Relaxed surfaces of PbTb2Te4 (Pnma)

Miller indices refer to the conventional cell with roughly a = 13.7 Å, b = 4.4 Å, c = 16.2 Å. A slab's termination, or an adsorbate's site, needn't be the most stable one. Unless it was free, the lattice is the bulk crystal's, which may come from another functional.

A (001) slab (4 Pb, 8 Tb and 16 Te atoms), relaxed in r2SCAN+rVV10:
28
Lattice="4.3646 0 0 0 13.8385 0 0 0 30.0441" pbc="T T F"
Te 1.091 7.128 7.608
Te 3.273 10.894 8.39
Pb 1.091 4.378 8.633
Tb 1.091 12.74 9.329
Te 3.273 1.111 9.55
Tb 3.273 8.099 9.537
Te 3.273 5.038 10.665
Te 1.091 8.635 11.722
Te 1.091 12.495 12.281
Tb 3.273 0.864 12.572
Tb 1.091 5.801 12.718
Te 1.091 2.793 13.716
Pb 3.273 10.483 13.87
Te 3.273 6.376 14.673
Te 3.273 13.296 15.371
Pb 3.273 3.564 16.174
Te 1.091 9.712 16.328
Tb 1.091 12.72 17.327
Tb 3.273 7.784 17.472
Te 1.091 5.575 17.763
Te 1.091 1.716 18.323
Te 3.273 11.958 19.379
Tb 3.273 1.18 20.507
Te 3.273 8.03 20.495
Tb 1.091 5.82 20.715
Pb 1.091 11.297 21.411
Te 3.273 3.974 21.654
Te 1.091 0.209 22.436
